Relaxed surfaces of W7B2 (Cmmm)

Miller indices refer to the conventional cell with roughly a = 3.2 Å, b = 24.3 Å, c = 3.2 Å. A slab's termination, or an adsorbate's site, needn't be the most stable one. Unless it was free, the lattice is the bulk crystal's, which may come from another functional.

A (010) slab (2 B and 7 W atoms), relaxed in RPBE:
9
Lattice="3.1749 0 0 0 3.207 0 0 0 25.9274" pbc="T T F"
B 0 0 7.562
W 1.587 1.604 8.054
W 0 0 9.845
W 1.587 1.604 11.369
W 0 0 12.964
W 1.587 1.604 14.558
W 0 0 16.083
W 1.587 1.604 17.873
B 0 0 18.365

A (010) slab with N added as an adsorbate (8 B, 1 N and 28 W atoms), relaxed in RPBE with the first 24 atoms held:
37
Lattice="0 6.4141 0 -6.3499 -3.207 0 0 0 25.9274" pbc="T T F"
B -3.175 0 6.312
B 0 0 6.312
B -3.175 3.207 6.312
B 0 3.207 6.312
W -4.762 -1.604 6.804
W -4.762 1.604 6.804
W -1.587 1.604 6.804
W -1.587 4.811 6.804
W -3.175 0 8.595
W 0 0 8.595
W -3.175 3.207 8.595
W 0 3.207 8.595
W -4.762 -1.604 10.119
W -4.762 1.604 10.119
W -1.587 1.604 10.119
W -1.587 4.811 10.119
W -3.175 0 11.714
W 0 0 11.714
W -3.175 3.207 11.714
W 0 3.207 11.714
W -4.762 -1.604 13.308
W -4.762 1.604 13.308
W -1.587 1.604 13.308
W -1.587 4.811 13.308
W -6.32 0 14.821
W -3.205 3.207 14.821
W -3.175 0 14.866
W 0 0 14.866
W -4.762 -1.603 16.648
W -4.762 1.603 16.648
W -1.587 1.732 16.569
W -1.587 4.683 16.569
B -6.317 0 17.132
B -3.208 3.207 17.132
B -2.999 0 17.255
B -0.176 0 17.255
N -1.588 0 17.879

A (010) slab with O added as an adsorbate (8 B, 1 O and 28 W atoms), relaxed in RPBE with the first 24 atoms held:
37
Lattice="0 6.4141 0 -6.3499 -3.207 0 0 0 25.9274" pbc="T T F"
B -3.175 0 6.312
B 0 0 6.312
B -3.175 3.207 6.312
B 0 3.207 6.312
W -4.762 -1.604 6.804
W -4.762 1.604 6.804
W -1.587 1.604 6.804
W -1.587 4.811 6.804
W -3.175 0 8.595
W 0 0 8.595
W -3.175 3.207 8.595
W 0 3.207 8.595
W -4.762 -1.604 10.119
W -4.762 1.604 10.119
W -1.587 1.604 10.119
W -1.587 4.811 10.119
W -3.175 0 11.714
W 0 0 11.714
W -3.175 3.207 11.714
W 0 3.207 11.714
W -4.762 -1.604 13.308
W -4.762 1.604 13.308
W -1.587 1.604 13.308
W -1.587 4.811 13.308
W -6.345 0 14.845
W -3.164 0 14.803
W -3.179 3.207 14.805
W -6.344 3.207 14.89
W -4.757 -1.556 16.645
W -4.757 1.556 16.645
W -1.625 1.647 16.587
W -1.625 4.767 16.587
B -3.198 0 17.081
B -3.145 3.207 17.052
B -0.036 3.207 17.163
B -0.097 0 17.317
O -5.418 3.207 18.203

A (010) slab with O added as an adsorbate (8 B, 1 O and 28 W atoms), relaxed in RPBE with the first 24 atoms held:
37
Lattice="0 6.4141 0 -6.3499 -3.207 0 0 0 25.9274" pbc="T T F"
B -3.175 0 6.312
B 0 0 6.312
B -3.175 3.207 6.312
B 0 3.207 6.312
W -4.762 -1.604 6.804
W -4.762 1.604 6.804
W -1.587 1.604 6.804
W -1.587 4.811 6.804
W -3.175 0 8.595
W 0 0 8.595
W -3.175 3.207 8.595
W 0 3.207 8.595
W -4.762 -1.604 10.119
W -4.762 1.604 10.119
W -1.587 1.604 10.119
W -1.587 4.811 10.119
W -3.175 0 11.714
W 0 0 11.714
W -3.175 3.207 11.714
W 0 3.207 11.714
W -4.762 -1.604 13.308
W -4.762 1.604 13.308
W -1.587 1.604 13.308
W -1.587 4.811 13.308
W -3.17 -0.001 14.807
W -3.175 3.209 14.805
W 0 3.21 14.814
W -6.342 -3.199 14.932
W -4.719 1.52 16.563
W -1.642 1.667 16.572
W -1.629 4.768 16.601
W -4.761 -1.598 16.65
B -3.167 -0.029 17.095
B -3.211 3.183 17.081
B -0.026 3.203 17.089
B -0.028 6.368 17.384
O -5.925 -2.628 18.452
